Relaxed structures from a DFT study of Y on Al's site in a stack of amorphous Al2O3 between TiN(001) electrodes with 5.2 more O per nm²

They can include metastable forms and reference structures, such as a clean host or a free molecule. Learned potentials proposed many of the starting structures, and made any amorphous part.

A periodic cell (Al67N65O114Ti65Y), relaxed in r2SCAN:
312
Lattice="10.79 0 0 0 10.79 0 0.1492 -0.0123 27.499" pbc="T T T"
N 0.955 0.564 0.149
N 9.293 2.194 0.141
N 6.781 3.842 0.142
Ti 8.802 4.172 0.051
N 0.148 4.624 0.123
Ti 2.291 5.049 0.084
N 4.295 5.511 0.07
N 8.467 6.372 0.122
Ti 10.602 6.867 0.103
Ti 8.057 8.507 0.079
N 7.605 10.479 0.141
N 5.133 1.334 0.152
N 2.652 2.997 0.157
N 1.822 7.179 0.238
N 5.913 7.97 0.185
N 10.101 8.861 0.193
N 3.475 9.621 0.202
N 8.856 4.253 2.144
N 9.69 0.12 2.208
Ti 0.967 0.556 2.246
N 3.056 0.933 2.214
Ti 5.128 1.356 2.215
N 7.198 1.766 2.196
Ti 9.283 2.153 2.226
N 0.569 2.595 2.195
Ti 2.67 2.992 2.234
N 4.711 3.423 2.219
Ti 6.752 3.815 2.217
Ti 0.161 4.624 2.209
N 2.23 5.077 2.197
Ti 4.309 5.496 2.249
N 6.367 5.918 2.161
Ti 8.433 6.346 2.205
N 10.528 6.753 2.199
N 3.882 7.572 2.244
Ti 5.901 7.996 2.221
N 8.024 8.421 2.186
N 1.396 9.255 2.235
Ti 3.473 9.648 2.241
N 5.538 10.068 2.209
Ti 7.608 10.504 2.238
Ti 1.85 7.18 2.269
Ti 10.116 8.882 2.274
Ti 9.69 0.118 4.343
N 0.977 0.523 4.34
N 5.134 1.352 4.336
Ti 7.205 1.768 4.333
N 9.278 2.182 4.337
N 2.644 3.01 4.342
N 6.786 3.84 4.329
Ti 8.864 4.261 4.306
N 0.148 4.673 4.333
Ti 2.224 5.081 4.325
Ti 6.375 5.91 4.323
N 8.447 6.333 4.326
Ti 10.519 6.745 4.31
N 5.956 7.991 4.335
Ti 8.03 8.408 4.312
Ti 1.391 9.239 4.349
N 3.467 9.65 4.344
N 7.62 10.488 4.342
Ti 3.06 0.934 4.362
Ti 0.565 2.599 4.364
Ti 4.721 3.421 4.351
N 4.3 5.497 4.354
N 1.808 7.162 4.36
Ti 3.88 7.576 4.385
N 10.107 8.829 4.36
Ti 5.544 10.07 4.354
Ti 0.962 0.505 6.443
Ti 5.151 1.359 6.444
Ti 6.797 3.834 6.447
Ti 0.138 4.69 6.445
Ti 8.476 6.347 6.431
Ti 5.988 8 6.433
Ti 3.467 9.647 6.434
N 9.695 0.11 6.477
N 3.058 0.933 6.493
N 7.214 1.764 6.47
Ti 9.276 2.176 6.455
N 0.566 2.603 6.502
Ti 2.65 3.011 6.454
N 4.72 3.423 6.491
N 8.87 4.26 6.482
N 2.218 5.084 6.499
Ti 4.298 5.484 6.473
N 6.382 5.917 6.47
N 10.51 6.749 6.465
Ti 1.762 7.162 6.468
N 3.887 7.571 6.509
N 8.035 8.411 6.489
Ti 10.092 8.821 6.47
N 1.386 9.234 6.482
N 5.549 10.068 6.484
Ti 7.639 10.487 6.452
N 1.004 0.522 8.495
N 5.13 1.354 8.51
N 9.298 2.198 8.523
N 2.645 2.992 8.508
N 6.805 3.834 8.486
N 4.315 5.489 8.546
N 8.434 6.348 8.517
N 1.771 7.144 8.49
N 5.98 8.006 8.494
N 10.077 8.824 8.537
N 3.477 9.637 8.507
N 7.631 10.462 8.521
N 0.143 4.697 8.566
Ti 3.911 7.623 8.645
Ti 3.052 0.903 8.671
Ti 0.605 2.578 8.68
Ti 2.151 5.116 8.74
Ti 6.45 5.93 8.682
Ti 5.544 10.062 8.722
Ti 7.215 1.753 8.822
Ti 4.719 3.369 8.812
Ti 8.856 4.243 8.755
Ti 7.985 8.466 8.831
Ti 1.392 9.214 8.803
Ti 9.743 0.119 8.883
Ti 10.43 6.784 8.962
O 7.169 1.689 10.534
O 2.481 5.208 10.537
O 6.236 5.869 10.491
O 3.889 7.327 10.533
O 1.525 9.007 10.52
O 9.963 0.169 10.574
O 3.102 0.891 10.578
O 0.661 2.599 10.607
O 4.693 3.627 10.602
O 8.793 4.244 10.623
O 5.52 9.972 10.553
O 10.135 6.935 10.7
Al 4.398 5.556 10.75
O 7.88 8.554 10.78
Al 10.078 3.359 11.456
Al 2.605 8.099 11.535
Al 4.359 0.105 11.693
Al 2.069 1.891 11.693
Al 9.271 8.046 11.78
Al 6.804 9.624 11.924
Y 7.177 4.908 12.231
Al 1.799 5.023 12.227
Al 7.25 1.439 12.293
O 2.643 3.452 12.319
O 3.565 9.362 12.34
Al 10.057 0.114 12.384
O 9.096 2.231 12.435
O 8.219 10.648 12.442
O 0.093 4.549 12.462
O 4.797 5.244 12.525
O 1.968 6.796 12.546
Al 4.49 3.322 12.615
O 10.416 9.13 12.575
O 5.896 0.251 12.657
O 1.008 0.895 12.688
O 3.921 1.494 12.813
O 6.362 2.986 12.786
O 6.047 8.476 13.187
O 8.585 7.642 13.405
Al 4.395 8.723 13.757
Al 9.31 2.408 14.186
O 8.866 4.258 14.202
Al 10.457 8.338 14.162
O 10.023 0.555 14.261
Al 10.751 4.657 14.319
O 1.849 4.961 14.266
Al 4.797 5.593 14.424
O 6.63 5.957 14.364
O 10.686 6.552 14.445
Al 1.965 6.834 14.432
O 3.835 7.144 14.367
O 1.484 8.597 14.448
Al 0.958 1.202 14.484
O 4.315 3.851 14.459
Al 7.156 7.943 14.473
Al 4.081 1.009 14.554
O 0.179 2.84 14.609
O 2.578 1.887 14.832
O 3.869 10.03 14.882
O 8.019 1.593 15.056
Al 2.674 3.593 15.054
O 7.411 9.665 15.271
Al 7.863 5.113 15.37
Al 8.844 10.682 15.41
O 9.858 9.062 15.67
Al 2.317 9.525 15.656
O 1.327 0.135 15.903
O 5.179 1.483 15.859
Al 6.724 2.254 15.955
O 6.171 7.829 16.126
O 1.552 6.75 16.217
O 6.955 3.95 16.27
O 10.611 4.692 16.315
O 8.692 6.357 16.299
Al 10.553 6.449 16.269
O 4.468 5.558 16.394
O 2.292 3.695 16.83
Al 6.892 9.288 16.922
O 8.905 0.086 17.249
Al 5.522 6.643 17.22
O 2.826 8.763 17.201
Al 0.581 3.603 17.434
O 10.819 1.928 17.531
Al 9.817 9.226 17.477
Al 1.347 0.672 17.644
Al 3.577 4.625 17.636
O 6.892 1.888 17.711
O 3.259 0.901 17.797
Al 5.079 1.364 17.779
Al 1.756 7.373 17.82
O 10.536 7.457 17.817
O 5.621 10.154 17.834
O 8.143 8.493 17.938
Al 8.317 6.724 18.007
O 0.577 9.871 18.048
O 6.804 5.799 18.11
O 4.818 3.404 18.166
Al 6.856 3.791 18.152
Al 4.164 9.19 18.232
Al 9.059 1.629 18.279
O 8.723 3.467 18.349
O 2.522 5.849 18.458
O 4.811 7.559 18.537
O 0.398 3.94 19.244
O 9.234 6.121 19.444
O 1.488 0.731 19.552
Al 3.229 1.022 19.606
O 1.459 7.758 19.621
O 5.055 1.207 19.677
Al 9.467 4.358 19.662
Al 0.934 9.813 19.807
O 3.747 9.884 19.805
O 6.615 3.789 19.899
Al 10.468 7.399 19.927
O 9.245 1.196 20.042
O 4.385 5.323 20.022
O 10.006 9.179 20.073
O 3.094 2.769 20.198
Al 4.824 3.505 20.16
Al 2.802 6.264 20.191
Al 5.289 6.915 20.219
Al 5.652 10.333 20.314
O 6.222 8.555 20.448
Al 1.532 3.464 20.573
O 3.75 7.506 21.118
Al 8.87 10.33 21.051
O 7.125 0.176 21.227
O 1.816 5.133 21.151
O 8.925 3.846 21.274
O 6.639 6.221 21.294
O 1.676 9.77 21.423
Al 6.954 4.371 21.532
Al 3.387 9.192 21.646
Al 9.686 2.102 21.666
O 10.61 6.85 21.653
Al 7.05 7.868 21.849
O 0.597 2.7 21.852
O 5.378 3.45 21.939
O 4.862 10.189 21.954
O 8.55 8.73 22.081
O 9.976 0.313 22.257
Al 0.902 5.739 22.505
Al 6.047 0.451 22.722
Al 0.737 10.409 22.811
Al 9.807 7.815 22.936
O 7.321 4.622 23.283
O 9.05 2.436 23.4
O 1.697 0.971 23.504
O 4.735 1.422 23.484
O 2.783 3.689 23.545
O 2.002 6.654 23.508
O 6.43 7.768 23.518
O 0.331 8.826 23.547
O 3.053 9.447 23.495
Al 1.279 2.762 23.638
Al 4.555 3.35 23.563
O 10.916 4.561 23.617
Al 9.019 4.295 23.699
O 9.004 6.478 23.749
O 4.741 5.301 23.794
O 7.336 10.654 23.831
Al 3.335 0.382 24.016
Al 6.329 5.971 23.961
Al 2.014 8.257 24.342
Al 8.534 1.092 24.474
Al 3.175 5.664 24.452
Al 6.951 9.071 24.657
O 0.69 2.88 25.444
O 4.867 3.346 25.426
O 3.551 7.303 25.398
O 9.723 0.264 25.474
O 9.193 4.528 25.54
Al 0.311 4.767 25.534
Al 8.746 6.498 25.537
O 7.446 1.851 25.616
O 6.907 6.038 25.621
O 8.229 8.317 25.631
O 5.636 9.712 25.608
O 3.248 0.782 25.689
O 2.1 5.087 25.724
O 10.623 6.565 25.768
O 1.574 9.153 25.759
Ti 4.879 3.386 27.137
Ti 9.845 0.122 27.235
Ti 3.919 7.544 27.163
Ti 7.315 1.733 27.345
Ti 0.737 2.524 27.286
Ti 3.226 0.931 27.398
Ti 5.626 9.999 27.355
Ti 6.454 5.94 27.472
Ti 1.538 9.286 27.469

A periodic cell (Al67N65O114Ti65Y), relaxed in r2SCAN:
312
Lattice="10.79 0 0 0 10.79 0 0.1492 -0.0123 27.499" pbc="T T T"
Ti 8.832 4.165 0.017
N 0.98 0.553 0.135
N 5.158 1.33 0.148
N 9.317 2.188 0.131
N 2.679 2.991 0.143
N 6.811 3.832 0.138
N 0.179 4.621 0.103
Ti 2.321 5.038 0.071
N 4.333 5.476 0.091
N 8.49 6.362 0.113
Ti 10.63 6.861 0.083
Ti 8.071 8.495 0.064
N 7.635 10.473 0.139
N 1.844 7.17 0.232
N 5.951 7.967 0.189
N 10.127 8.853 0.181
N 3.502 9.627 0.201
N 8.886 4.248 2.134
N 9.718 0.116 2.2
Ti 0.992 0.549 2.231
N 3.085 0.93 2.208
Ti 5.158 1.356 2.209
N 7.228 1.762 2.197
Ti 9.311 2.15 2.216
N 0.598 2.59 2.181
Ti 2.7 2.985 2.225
N 4.743 3.414 2.225
Ti 6.784 3.809 2.217
Ti 0.189 4.62 2.195
N 2.259 5.071 2.182
Ti 4.34 5.479 2.238
N 6.399 5.91 2.16
Ti 8.464 6.338 2.195
N 10.555 6.749 2.184
N 3.912 7.567 2.222
Ti 5.939 7.993 2.22
N 8.053 8.416 2.176
N 1.424 9.252 2.221
Ti 3.501 9.655 2.237
N 5.568 10.067 2.207
Ti 7.639 10.502 2.233
Ti 1.874 7.175 2.254
Ti 10.141 8.876 2.258
Ti 9.721 0.115 4.335
N 1.006 0.52 4.33
N 5.163 1.349 4.332
Ti 7.236 1.766 4.338
N 9.309 2.178 4.325
Ti 0.595 2.594 4.348
N 2.672 3.006 4.33
N 6.817 3.838 4.331
Ti 8.897 4.258 4.313
N 0.179 4.67 4.314
Ti 2.252 5.08 4.308
N 4.329 5.495 4.343
Ti 6.403 5.909 4.321
N 8.477 6.332 4.313
Ti 10.547 6.744 4.296
N 1.836 7.16 4.346
N 5.985 7.991 4.327
Ti 8.059 8.408 4.303
N 10.136 8.827 4.349
Ti 1.42 9.237 4.336
N 3.496 9.648 4.336
Ti 5.572 10.069 4.347
N 7.649 10.486 4.339
Ti 3.088 0.93 4.355
Ti 4.752 3.418 4.359
Ti 3.909 7.576 4.365
Ti 0.997 0.501 6.436
Ti 5.183 1.346 6.44
Ti 9.313 2.156 6.441
Ti 2.676 3.004 6.433
Ti 6.827 3.836 6.445
Ti 0.189 4.69 6.423
Ti 8.509 6.367 6.418
N 10.542 6.752 6.445
Ti 6.014 8.01 6.42
Ti 3.493 9.646 6.427
Ti 7.668 10.483 6.446
N 9.727 0.104 6.469
N 3.089 0.93 6.488
N 7.245 1.765 6.485
N 0.601 2.597 6.488
N 4.751 3.424 6.496
N 8.905 4.26 6.465
N 2.248 5.084 6.475
Ti 4.311 5.499 6.462
N 6.41 5.921 6.461
Ti 1.789 7.166 6.452
N 3.911 7.577 6.494
N 8.065 8.416 6.479
Ti 10.122 8.825 6.463
N 1.414 9.234 6.473
N 5.579 10.068 6.478
N 1.04 0.519 8.492
N 5.166 1.353 8.509
N 9.331 2.181 8.497
N 2.678 2.989 8.505
N 6.858 3.847 8.54
N 0.195 4.696 8.521
N 4.313 5.508 8.504
N 8.465 6.365 8.497
N 1.798 7.148 8.481
N 6.005 8.014 8.48
N 10.103 8.824 8.536
N 3.499 9.637 8.497
N 7.658 10.481 8.549
Ti 8.947 4.238 8.628
Ti 6.464 5.988 8.648
Ti 3.089 0.898 8.683
Ti 0.654 2.568 8.69
Ti 4.719 3.375 8.714
Ti 2.183 5.117 8.742
Ti 3.913 7.618 8.654
Ti 5.571 10.054 8.737
Ti 7.243 1.74 8.81
Ti 1.416 9.216 8.805
Ti 9.771 0.125 8.893
Ti 8.024 8.466 8.858
Ti 10.458 6.79 8.969
O 6.182 5.934 10.441
O 4.811 3.668 10.526
O 8.991 4.212 10.489
O 2.493 5.179 10.539
O 3.863 7.33 10.531
O 1.545 9.006 10.517
O 5.521 9.937 10.55
O 9.986 0.188 10.583
O 3.143 0.879 10.591
O 7.159 1.846 10.59
O 0.698 2.574 10.606
O 10.152 6.914 10.694
Al 4.372 5.569 10.788
O 7.89 8.509 10.788
Y 6.952 4.076 11.299
Al 10.137 3.342 11.496
Al 2.583 8.082 11.569
Al 4.35 0.063 11.737
Al 2.092 1.849 11.714
Al 9.249 7.958 11.823
Al 6.802 9.552 11.943
O 2.684 3.404 12.301
Al 1.85 4.979 12.28
Al 10.086 0.033 12.396
Al 7.233 1.342 12.368
O 9.004 2.313 12.433
O 3.558 9.331 12.367
O 8.229 10.611 12.408
O 0.149 4.51 12.502
O 4.71 5.167 12.526
O 10.436 9.065 12.539
O 5.894 0.179 12.643
O 1.975 6.757 12.559
O 1.01 0.878 12.701
Al 4.439 3.268 12.815
O 3.875 1.41 12.904
O 6.249 2.817 12.892
O 6.027 8.458 13.212
O 8.606 7.734 13.495
Al 4.383 8.711 13.803
O 10.001 0.532 14.229
Al 9.263 2.445 14.193
Al 10.4 8.305 14.168
O 8.913 4.241 14.304
O 1.879 4.929 14.331
Al 10.757 4.625 14.372
Al 4.829 5.607 14.353
O 3.818 7.127 14.387
O 1.451 8.588 14.415
Al 0.94 1.232 14.499
O 6.569 6.069 14.511
O 10.682 6.52 14.459
Al 1.941 6.82 14.454
Al 7.115 7.917 14.518
O 0.139 2.813 14.623
O 4.34 3.867 14.559
Al 3.999 0.992 14.659
O 2.552 1.968 14.911
O 3.822 10.011 14.922
O 7.981 1.569 15.025
Al 2.735 3.662 15.272
Al 7.819 5.123 15.321
O 7.395 9.669 15.295
Al 8.834 10.674 15.404
O 9.858 9.061 15.685
Al 2.246 9.501 15.654
O 1.308 0.149 15.898
O 5.171 1.457 15.9
Al 6.711 2.258 15.948
O 1.513 6.813 16.225
O 6.079 7.926 16.182
O 6.936 3.953 16.273
O 8.676 6.326 16.329
Al 10.53 6.435 16.293
O 10.675 4.692 16.368
O 4.37 5.54 16.512
O 2.325 3.688 17.023
Al 6.881 9.332 16.96
O 8.88 0.088 17.245
Al 5.454 6.667 17.195
O 2.775 8.797 17.21
Al 0.589 3.616 17.526
Al 9.784 9.227 17.478
Al 1.308 0.673 17.648
O 10.794 1.944 17.563
O 6.93 1.881 17.714
O 3.262 0.852 17.812
Al 5.074 1.401 17.808
Al 1.706 7.416 17.833
Al 3.599 4.677 17.877
O 10.506 7.454 17.856
Al 8.268 6.726 18.015
O 8.125 8.499 17.95
O 0.539 9.872 18.038
O 5.638 10.183 17.961
Al 6.842 3.808 18.144
O 6.734 5.84 18.141
O 4.845 3.321 18.168
Al 4.121 9.232 18.215
Al 8.994 1.653 18.266
O 8.705 3.508 18.362
O 2.354 5.881 18.499
O 4.716 7.581 18.515
O 0.36 3.95 19.326
O 9.176 6.141 19.476
O 1.458 0.706 19.552
Al 3.189 1.008 19.613
O 1.424 7.844 19.638
O 5.016 1.248 19.736
Al 9.431 4.382 19.691
O 4.316 5.261 19.797
Al 0.924 9.779 19.793
O 3.72 9.889 19.819
O 6.606 3.769 19.902
Al 10.434 7.41 19.905
O 9.19 1.216 20.033
Al 4.839 3.353 20.141
Al 5.265 6.88 20.118
O 9.978 9.191 20.085
O 3.051 2.759 20.182
Al 2.753 6.27 20.182
Al 5.631 10.299 20.26
O 6.197 8.514 20.387
Al 1.517 3.468 20.63
Al 8.819 10.329 21.01
O 3.741 7.456 21.099
O 7.088 0.153 21.188
O 1.848 5.134 21.207
O 8.891 3.873 21.311
O 6.541 6.19 21.274
O 1.651 9.771 21.429
Al 6.9 4.371 21.533
Al 9.628 2.111 21.647
O 10.633 6.848 21.647
Al 3.375 9.163 21.623
Al 6.966 7.844 21.819
O 0.547 2.664 21.856
O 5.332 3.453 21.926
O 4.88 10.096 21.941
O 8.48 8.692 22.041
O 9.884 0.32 22.247
Al 0.931 5.76 22.541
Al 6.025 0.399 22.693
Al 0.653 10.444 22.741
Al 9.74 7.791 22.875
O 7.284 4.623 23.282
O 4.714 1.372 23.442
O 9.034 2.446 23.401
O 1.621 0.915 23.527
Al 4.493 3.321 23.54
O 2.752 3.507 23.45
O 6.409 7.736 23.515
O 0.219 8.868 23.501
O 3.026 9.431 23.478
Al 1.235 2.708 23.621
O 0.135 4.568 23.613
O 2.002 6.722 23.57
Al 9.008 4.316 23.653
O 9.006 6.443 23.729
O 4.683 5.287 23.797
O 7.332 10.633 23.804
Al 3.293 0.374 23.988
Al 6.285 5.946 23.972
Al 1.817 8.369 24.225
Al 8.528 1.076 24.441
Al 3.247 5.873 24.563
Al 6.954 9.049 24.634
O 0.695 2.877 25.441
O 4.878 3.317 25.402
O 9.723 0.258 25.457
O 9.203 4.526 25.528
Al 0.343 4.763 25.504
Al 8.754 6.479 25.519
O 3.782 7.304 25.51
O 7.453 1.824 25.611
O 6.911 6.019 25.619
O 8.237 8.298 25.614
O 5.676 9.72 25.613
O 3.255 0.767 25.67
O 2.147 5.093 25.692
O 10.636 6.56 25.748
O 1.578 9.106 25.75
Ti 4.901 3.371 27.109
Ti 9.868 0.112 27.212
Ti 7.344 1.728 27.336
Ti 0.761 2.521 27.274
Ti 3.999 7.552 27.256
Ti 5.662 10.008 27.348
Ti 3.249 0.918 27.378
Ti 6.487 5.914 27.469
Ti 1.573 9.271 27.463

A periodic cell (Al67N65O114Ti65Y), relaxed in r2SCAN:
312
Lattice="10.79 0 0 0 10.79 0 0.1492 -0.0123 27.499" pbc="T T T"
N 9.289 2.198 0.144
N 6.775 3.846 0.145
Ti 8.799 4.178 0.057
N 0.144 4.627 0.124
Ti 2.285 5.052 0.086
N 4.29 5.515 0.072
N 8.463 6.374 0.124
Ti 10.598 6.87 0.105
Ti 8.053 8.509 0.084
N 7.599 10.483 0.142
N 0.95 0.567 0.152
N 5.128 1.338 0.154
N 2.646 3 0.159
N 1.818 7.182 0.239
N 5.908 7.973 0.187
N 10.097 8.864 0.195
N 3.47 9.625 0.205
N 8.851 4.257 2.147
N 9.685 0.124 2.21
Ti 0.963 0.56 2.249
N 3.051 0.938 2.217
Ti 5.122 1.361 2.218
N 7.193 1.771 2.198
Ti 9.279 2.158 2.228
N 0.564 2.599 2.198
Ti 2.665 2.997 2.237
N 4.706 3.427 2.222
Ti 6.747 3.819 2.22
Ti 0.156 4.628 2.212
N 2.225 5.081 2.199
N 6.362 5.922 2.163
Ti 8.429 6.35 2.207
N 10.524 6.757 2.201
N 3.877 7.577 2.246
Ti 5.896 8.001 2.222
N 8.019 8.425 2.187
N 1.392 9.259 2.237
Ti 3.468 9.652 2.243
N 5.533 10.073 2.212
Ti 7.602 10.508 2.24
Ti 4.304 5.501 2.251
Ti 1.846 7.184 2.272
Ti 10.111 8.886 2.275
Ti 9.684 0.123 4.345
N 0.971 0.528 4.344
N 5.128 1.357 4.34
Ti 7.199 1.774 4.336
N 9.273 2.187 4.342
N 2.638 3.014 4.345
N 6.781 3.845 4.332
Ti 8.858 4.265 4.306
N 0.143 4.677 4.336
Ti 2.22 5.085 4.328
Ti 6.37 5.915 4.325
N 8.442 6.338 4.329
Ti 10.514 6.75 4.313
N 5.951 7.996 4.337
Ti 8.026 8.413 4.311
N 3.461 9.656 4.346
N 7.615 10.493 4.345
Ti 3.055 0.939 4.365
Ti 0.559 2.604 4.366
Ti 4.715 3.425 4.353
N 4.295 5.502 4.356
N 1.803 7.167 4.361
Ti 3.875 7.581 4.388
N 10.102 8.834 4.361
Ti 1.385 9.245 4.351
Ti 5.539 10.076 4.359
Ti 0.955 0.511 6.447
Ti 5.146 1.367 6.448
Ti 0.132 4.691 6.448
Ti 8.469 6.352 6.435
Ti 5.986 8.008 6.435
Ti 3.459 9.653 6.437
N 9.69 0.116 6.481
N 3.052 0.939 6.495
N 7.209 1.77 6.473
Ti 9.271 2.183 6.461
N 0.56 2.608 6.507
Ti 2.642 3.016 6.456
N 4.715 3.429 6.495
Ti 6.794 3.839 6.451
N 8.864 4.265 6.484
N 2.213 5.09 6.501
Ti 4.293 5.488 6.474
N 6.377 5.923 6.472
N 10.505 6.754 6.47
Ti 1.758 7.169 6.467
N 3.882 7.578 6.511
N 8.031 8.417 6.484
Ti 10.087 8.829 6.472
N 1.381 9.24 6.485
N 5.544 10.074 6.489
Ti 7.635 10.492 6.455
N 0.996 0.527 8.5
N 5.124 1.362 8.513
N 9.292 2.203 8.534
N 2.638 3 8.511
N 6.801 3.841 8.491
N 4.309 5.494 8.546
N 8.427 6.354 8.517
N 1.767 7.154 8.492
N 5.977 8.016 8.495
N 10.074 8.831 8.533
N 3.47 9.641 8.514
N 7.626 10.47 8.523
N 0.139 4.698 8.566
Ti 3.904 7.63 8.638
Ti 3.044 0.909 8.672
Ti 0.598 2.587 8.694
Ti 2.151 5.119 8.74
Ti 6.444 5.939 8.681
Ti 5.541 10.068 8.719
Ti 7.209 1.759 8.833
Ti 4.713 3.377 8.817
Ti 8.847 4.249 8.776
Ti 1.383 9.219 8.819
Ti 9.739 0.121 8.892
Ti 10.436 6.785 8.935
Ti 7.985 8.479 8.854
O 7.154 1.696 10.544
O 2.473 5.223 10.539
O 6.226 5.887 10.489
O 3.887 7.338 10.53
O 1.495 9.012 10.543
O 9.96 0.136 10.586
O 3.085 0.89 10.569
O 0.656 2.607 10.621
O 4.673 3.64 10.607
O 8.789 4.258 10.637
O 5.526 10 10.562
O 10.16 6.919 10.675
Al 4.396 5.568 10.756
O 7.895 8.587 10.772
Al 10.072 3.369 11.47
Al 2.61 8.108 11.525
Al 4.353 0.117 11.682
Al 2.076 1.893 11.71
Al 9.214 7.903 11.796
Al 6.793 9.652 11.93
Al 1.785 5.042 12.22
Al 7.224 1.486 12.309
O 2.623 3.472 12.338
Y 7.214 5.075 12.275
O 3.559 9.376 12.336
Al 10.011 0.105 12.389
O 9.122 2.219 12.449
O 0.079 4.572 12.472
O 4.788 5.271 12.534
O 8.183 10.685 12.454
Al 4.508 3.354 12.597
O 1.97 6.815 12.554
O 5.867 0.274 12.696
O 1.008 0.861 12.681
O 10.23 9.061 12.681
O 3.907 1.525 12.77
O 6.379 3.04 12.799
O 8.285 7.176 13.117
O 6.027 8.489 13.175
Al 4.387 8.733 13.753
Al 9.33 2.4 14.199
O 8.88 4.241 14.238
Al 10.678 8.433 14.238
O 10.044 0.529 14.267
Al 10.742 4.682 14.322
O 1.833 4.986 14.278
Al 4.765 5.563 14.448
O 10.659 6.635 14.425
Al 2.017 6.836 14.436
O 3.852 7.143 14.375
Al 7.111 7.807 14.408
O 1.628 8.644 14.431
Al 4.135 1.026 14.507
Al 0.978 1.183 14.473
O 4.284 3.834 14.452
O 6.566 5.903 14.451
O 0.211 2.839 14.611
O 2.601 1.852 14.81
O 3.924 10.052 14.884
Al 2.632 3.564 15.016
O 8.042 1.559 15.064
O 7.499 9.539 15.213
Al 7.856 5.082 15.395
Al 8.865 10.642 15.402
O 9.935 9.045 15.7
Al 2.402 9.57 15.694
O 5.203 1.479 15.85
O 1.338 0.129 15.907
Al 6.751 2.228 15.961
O 6.127 7.811 16.105
O 1.527 6.803 16.199
O 6.958 3.916 16.285
O 10.613 4.729 16.298
O 8.672 6.365 16.285
Al 10.527 6.493 16.252
O 4.438 5.542 16.393
O 2.265 3.672 16.806
Al 6.894 9.243 16.866
O 8.895 0.057 17.239
Al 5.504 6.623 17.212
O 2.854 8.754 17.214
Al 0.552 3.602 17.413
O 10.792 1.922 17.516
Al 9.814 9.217 17.514
Al 1.336 0.678 17.644
Al 3.556 4.59 17.615
O 6.915 1.86 17.721
O 3.261 0.892 17.786
Al 5.093 1.319 17.764
Al 1.759 7.371 17.819
O 10.525 7.447 17.835
O 5.624 10.139 17.768
O 8.128 8.474 17.924
Al 8.303 6.709 18.006
O 0.59 9.864 18.048
O 6.796 5.778 18.089
O 4.818 3.398 18.165
Al 6.841 3.782 18.156
Al 4.195 9.173 18.242
Al 9.014 1.618 18.269
O 8.715 3.466 18.343
O 2.521 5.836 18.442
O 4.823 7.54 18.547
O 0.392 3.933 19.23
O 9.219 6.109 19.445
O 1.489 0.737 19.546
Al 3.237 1.018 19.593
O 1.461 7.742 19.619
O 5.064 1.181 19.659
Al 9.461 4.348 19.659
Al 0.931 9.818 19.805
O 3.759 9.876 19.806
O 6.608 3.786 19.902
Al 10.464 7.386 19.914
O 9.228 1.185 20.031
O 4.376 5.322 20.038
O 9.997 9.175 20.045
O 3.097 2.762 20.192
Al 4.816 3.517 20.163
Al 2.793 6.26 20.182
Al 5.28 6.91 20.234
Al 5.648 10.331 20.345
O 6.215 8.556 20.46
Al 1.527 3.455 20.562
Al 8.863 10.327 21.045
O 1.806 5.126 21.14
O 3.74 7.503 21.121
O 7.119 0.177 21.246
O 8.917 3.833 21.269
O 6.638 6.217 21.295
O 1.672 9.768 21.417
Al 6.953 4.364 21.535
O 10.608 6.848 21.646
Al 9.68 2.095 21.662
Al 3.382 9.187 21.652
O 0.592 2.696 21.843
O 5.373 3.447 21.942
Al 7.053 7.864 21.853
O 4.852 10.192 21.972
O 8.553 8.727 22.07
O 9.98 0.307 22.241
Al 0.899 5.733 22.499
Al 6.043 0.451 22.742
Al 0.737 10.407 22.809
Al 9.806 7.812 22.93
O 7.321 4.62 23.285
O 9.049 2.428 23.4
O 1.692 0.972 23.501
O 4.729 1.424 23.494
O 2.777 3.689 23.54
O 1.995 6.652 23.505
O 6.431 7.767 23.519
O 0.327 8.825 23.543
O 3.037 9.447 23.496
Al 1.272 2.763 23.634
Al 4.547 3.351 23.566
O 10.911 4.557 23.613
Al 9.016 4.287 23.706
O 9.001 6.481 23.748
O 4.736 5.303 23.794
O 7.336 10.65 23.842
Al 3.327 0.383 24.019
Al 6.327 5.968 23.963
Al 2.002 8.255 24.344
Al 8.53 1.092 24.484
Al 3.172 5.669 24.454
Al 6.947 9.068 24.664
O 0.686 2.882 25.444
O 4.859 3.35 25.428
O 3.544 7.304 25.398
O 9.722 0.266 25.479
O 9.191 4.53 25.54
Al 0.308 4.769 25.535
Al 8.743 6.5 25.536
O 7.439 1.856 25.619
O 6.905 6.038 25.622
O 8.226 8.317 25.635
O 5.629 9.711 25.609
O 3.24 0.783 25.691
O 2.097 5.089 25.724
O 10.62 6.567 25.768
O 1.566 9.153 25.761
Ti 4.873 3.39 27.139
Ti 9.84 0.125 27.241
Ti 3.915 7.547 27.164
Ti 7.31 1.738 27.35
Ti 0.732 2.527 27.287
Ti 3.221 0.934 27.402
Ti 5.621 10.002 27.356
Ti 6.45 5.941 27.474
Ti 1.533 9.29 27.471
